Relaxed surfaces of NAs26Ga27 (F-43m)

Miller indices refer to the conventional cell with roughly a = 16.9 Å. A slab's termination, or an adsorbate's site, needn't be the most stable one. Unless it was free, the lattice is the bulk crystal's, which may come from another functional.

A (110) slab with O added as an adsorbate (52 As, 54 Ga, 2 N and 1 O atoms), relaxed in RPBE with the first 72 atoms held:
109
Lattice="12.2188 0 0 0 17.2799 0 0 0 24.2662" pbc="T T F"
As 0 5.793 5.489
As 0 17.175 5.515
As 4.079 17.186 5.453
As 8.14 17.186 5.453
As 4.213 6.036 5.649
As 8.006 6.036 5.649
As 0 11.304 5.552
As 4.147 11.185 5.673
As 8.071 11.185 5.673
Ga 2.048 1.124 6.171
Ga 6.109 1.136 6.163
Ga 10.171 1.124 6.171
Ga 2.024 6.975 6.29
Ga 10.194 6.975 6.29
Ga 2.071 12.445 6.292
Ga 10.148 12.445 6.292
Ga 6.109 12.522 6.283
Ga 6.109 7.328 6.667
Ga 4.082 15.917 7.64
Ga 8.137 15.917 7.64
As 2.06 3.045 7.733
As 10.158 3.045 7.733
Ga 0 4.481 7.65
Ga 4.096 4.538 7.678
Ga 8.123 4.538 7.678
Ga 0 15.874 7.684
As 6.109 3.031 7.764
Ga 0 10.189 7.814
As 2.056 14.428 7.791
As 6.109 14.445 7.83
As 10.163 14.428 7.791
Ga 4.381 9.962 7.9
Ga 7.838 9.962 7.9
As 2.1 8.764 7.964
As 10.119 8.764 7.964
N 6.109 8.757 8.079
As 4.07 0.067 9.731
As 8.149 0.067 9.731
As 0 0.09 9.77
Ga 6.109 1.531 9.805
Ga 2.041 1.555 9.779
Ga 10.178 1.555 9.779
As 0 5.837 9.814
As 4.106 5.9 9.822
As 8.113 5.9 9.822
Ga 6.109 7.513 9.793
As 4.101 11.547 9.894
As 8.118 11.547 9.894
As 0 11.596 9.894
Ga 2.036 13.049 9.908
Ga 6.109 13.025 9.947
Ga 10.183 13.049 9.908
Ga 2.029 7.284 9.97
Ga 10.189 7.284 9.97
Ga 0 4.385 11.819
Ga 4.08 15.924 11.796
Ga 8.139 15.924 11.796
As 2.009 2.907 11.872
As 10.21 2.907 11.872
As 6.109 2.956 11.872
Ga 4.074 4.409 11.858
Ga 8.145 4.409 11.858
As 2.004 14.539 11.945
As 10.215 14.539 11.945
As 2.04 8.707 12.035
As 6.109 8.73 11.996
As 10.179 8.707 12.035
Ga 0 10.171 11.961
Ga 4.069 10.195 11.987
Ga 8.15 10.195 11.987
As 6.109 14.477 11.953
Ga 0 16.153 11.973
N 12.134 0.182 13.624
As 8.201 0.128 13.8
Ga 10.441 1.377 13.826
As 4.007 0.055 13.855
Ga 1.722 1.293 13.908
As 0.005 5.807 13.934
Ga 6.074 1.529 13.957
As 4.062 5.791 13.972
As 8.173 5.786 13.976
As 0.07 11.686 13.998
As 4.1 11.669 14.035
As 8.218 11.658 14.028
Ga 6.12 7.231 14.077
Ga 2.035 7.275 14.122
Ga 10.2 7.276 14.123
Ga 6.174 13.089 14.097
Ga 10.252 13.146 14.052
Ga 2.108 13.211 14.131
Ga 11.92 16.192 15.106
Ga 8.225 15.6 15.443
Ga 4.03 3.814 15.474
Ga 8.171 3.802 15.474
Ga 0.006 3.888 15.484
Ga 4.324 15.502 15.506
Ga 4.097 9.746 15.592
Ga 8.184 9.744 15.6
Ga 0.026 9.784 15.589
O 1.365 16.163 15.88
As 10.253 2.548 16.079
As 1.964 2.56 16.113
As 10.368 14.618 16.116
As 6.1 2.665 16.211
As 2.051 8.548 16.306
As 6.138 8.518 16.257
As 10.222 8.544 16.312
As 6.317 14.343 16.291
As 2.192 14.571 16.306

A (110) slab (52 As, 54 Ga and 2 N atoms), relaxed in RPBE with the first 72 atoms held:
108
Lattice="12.2188 0 0 0 17.2799 0 0 0 24.2662" pbc="T T F"
As 0 5.793 5.489
As 0 17.175 5.515
As 4.079 17.186 5.453
As 8.14 17.186 5.453
As 4.213 6.036 5.649
As 8.006 6.036 5.649
As 0 11.304 5.552
As 4.147 11.185 5.673
As 8.071 11.185 5.673
Ga 2.048 1.124 6.171
Ga 6.109 1.136 6.163
Ga 10.171 1.124 6.171
Ga 2.024 6.975 6.29
Ga 10.194 6.975 6.29
Ga 2.071 12.445 6.292
Ga 10.148 12.445 6.292
Ga 6.109 12.522 6.283
Ga 6.109 7.328 6.667
Ga 4.082 15.917 7.64
Ga 8.137 15.917 7.64
As 2.06 3.045 7.733
As 10.158 3.045 7.733
Ga 0 4.481 7.65
Ga 4.096 4.538 7.678
Ga 8.123 4.538 7.678
Ga 0 15.874 7.684
As 6.109 3.031 7.764
Ga 0 10.189 7.814
As 2.056 14.428 7.791
As 6.109 14.445 7.83
As 10.163 14.428 7.791
Ga 4.381 9.962 7.9
Ga 7.838 9.962 7.9
As 2.1 8.764 7.964
As 10.119 8.764 7.964
N 6.109 8.757 8.079
As 4.07 0.067 9.731
As 8.149 0.067 9.731
As 0 0.09 9.77
Ga 6.109 1.531 9.805
Ga 2.041 1.555 9.779
Ga 10.178 1.555 9.779
As 0 5.837 9.814
As 4.106 5.9 9.822
As 8.113 5.9 9.822
Ga 6.109 7.513 9.793
As 4.101 11.547 9.894
As 8.118 11.547 9.894
As 0 11.596 9.894
Ga 2.036 13.049 9.908
Ga 6.109 13.025 9.947
Ga 10.183 13.049 9.908
Ga 2.029 7.284 9.97
Ga 10.189 7.284 9.97
Ga 0 4.385 11.819
Ga 4.08 15.924 11.796
Ga 8.139 15.924 11.796
As 2.009 2.907 11.872
As 10.21 2.907 11.872
As 6.109 2.956 11.872
Ga 4.074 4.409 11.858
Ga 8.145 4.409 11.858
As 2.004 14.539 11.945
As 10.215 14.539 11.945
As 2.04 8.707 12.035
As 6.109 8.73 11.996
As 10.179 8.707 12.035
Ga 0 10.171 11.961
Ga 4.069 10.195 11.987
Ga 8.15 10.195 11.987
As 6.109 14.477 11.953
Ga 0 16.153 11.973
N 0 0.117 13.687
As 4.009 0.124 13.802
As 8.21 0.125 13.802
Ga 1.728 1.322 13.865
Ga 10.492 1.323 13.865
As 0 5.806 13.938
Ga 6.11 1.549 13.951
As 4.053 5.789 13.976
As 8.165 5.789 13.976
As 0 11.673 14.003
As 4.049 11.686 14.034
As 8.17 11.686 14.034
Ga 6.109 7.234 14.082
Ga 2.027 7.278 14.126
Ga 10.192 7.277 14.126
Ga 6.109 13.121 14.115
Ga 2.014 13.179 14.087
Ga 10.205 13.179 14.088
Ga -0.001 15.968 15.1
Ga 4.038 3.806 15.474
Ga 8.181 3.806 15.474
Ga 0.001 3.883 15.485
Ga 4.086 15.616 15.476
Ga 8.132 15.617 15.475
Ga 0 9.778 15.603
Ga 4.062 9.765 15.596
Ga 8.157 9.766 15.595
As 1.963 2.545 16.091
As 10.256 2.546 16.091
As 1.898 14.677 16.116
As 10.319 14.677 16.116
As 6.11 2.666 16.213
As 6.11 8.538 16.25
As 2.03 8.549 16.313
As 10.188 8.549 16.313
As 6.11 14.434 16.276

A (110) slab with CO added as an adsorbate (52 As, 1 C, 54 Ga, 2 N and 1 O atoms), relaxed in RPBE with the first 72 atoms held:
110
Lattice="12.2188 0 0 0 17.2799 0 0 0 24.2662" pbc="T T F"
As 0 5.793 5.489
As 0 17.175 5.515
As 4.079 17.186 5.453
As 8.14 17.186 5.453
As 4.213 6.036 5.649
As 8.006 6.036 5.649
As 0 11.304 5.552
As 4.147 11.185 5.673
As 8.071 11.185 5.673
Ga 2.048 1.124 6.171
Ga 6.109 1.136 6.163
Ga 10.171 1.124 6.171
Ga 2.024 6.975 6.29
Ga 10.194 6.975 6.29
Ga 2.071 12.445 6.292
Ga 10.148 12.445 6.292
Ga 6.109 12.522 6.283
Ga 6.109 7.328 6.667
Ga 4.082 15.917 7.64
Ga 8.137 15.917 7.64
As 2.06 3.045 7.733
As 10.158 3.045 7.733
Ga 0 4.481 7.65
Ga 4.096 4.538 7.678
Ga 8.123 4.538 7.678
Ga 0 15.874 7.684
As 6.109 3.031 7.764
Ga 0 10.189 7.814
As 2.056 14.428 7.791
As 6.109 14.445 7.83
As 10.163 14.428 7.791
Ga 4.381 9.962 7.9
Ga 7.838 9.962 7.9
As 2.1 8.764 7.964
As 10.119 8.764 7.964
N 6.109 8.757 8.079
As 4.07 0.067 9.731
As 8.149 0.067 9.731
As 0 0.09 9.77
Ga 6.109 1.531 9.805
Ga 2.041 1.555 9.779
Ga 10.178 1.555 9.779
As 0 5.837 9.814
As 4.106 5.9 9.822
As 8.113 5.9 9.822
Ga 6.109 7.513 9.793
As 4.101 11.547 9.894
As 8.118 11.547 9.894
As 0 11.596 9.894
Ga 2.036 13.049 9.908
Ga 6.109 13.025 9.947
Ga 10.183 13.049 9.908
Ga 2.029 7.284 9.97
Ga 10.189 7.284 9.97
Ga 0 4.385 11.819
Ga 4.08 15.924 11.796
Ga 8.139 15.924 11.796
As 2.009 2.907 11.872
As 10.21 2.907 11.872
As 6.109 2.956 11.872
Ga 4.074 4.409 11.858
Ga 8.145 4.409 11.858
As 2.004 14.539 11.945
As 10.215 14.539 11.945
As 2.04 8.707 12.035
As 6.109 8.73 11.996
As 10.179 8.707 12.035
Ga 0 10.171 11.961
Ga 4.069 10.195 11.987
Ga 8.15 10.195 11.987
As 6.109 14.477 11.953
Ga 0 16.153 11.973
N 0 0.117 13.69
As 4.008 0.124 13.803
As 8.21 0.124 13.803
Ga 1.728 1.324 13.866
Ga 10.49 1.324 13.866
As 0 5.81 13.939
Ga 6.109 1.549 13.952
As 4.05 5.788 13.974
As 8.169 5.789 13.975
As 0 11.665 13.988
As 4.048 11.684 14.037
As 8.171 11.684 14.036
Ga 6.109 7.226 14.075
Ga 2.027 7.284 14.13
Ga 10.192 7.285 14.13
Ga 6.109 13.117 14.113
Ga 2.008 13.175 14.082
Ga 10.211 13.175 14.082
Ga -0.001 15.969 15.099
Ga 4.04 3.806 15.472
Ga 8.179 3.806 15.472
Ga -0.001 3.886 15.482
Ga 4.088 15.614 15.475
Ga 8.13 15.615 15.475
Ga 4.066 9.761 15.597
Ga 8.152 9.761 15.597
Ga 0 9.874 15.721
As 1.963 2.548 16.091
As 10.255 2.547 16.091
As 1.898 14.676 16.111
As 10.319 14.676 16.111
As 6.109 2.664 16.214
As 6.109 8.527 16.244
As 2.04 8.543 16.315
As 10.178 8.543 16.315
As 6.109 14.429 16.276
C 12.211 11.085 17.695
O 12.201 11.42 18.785
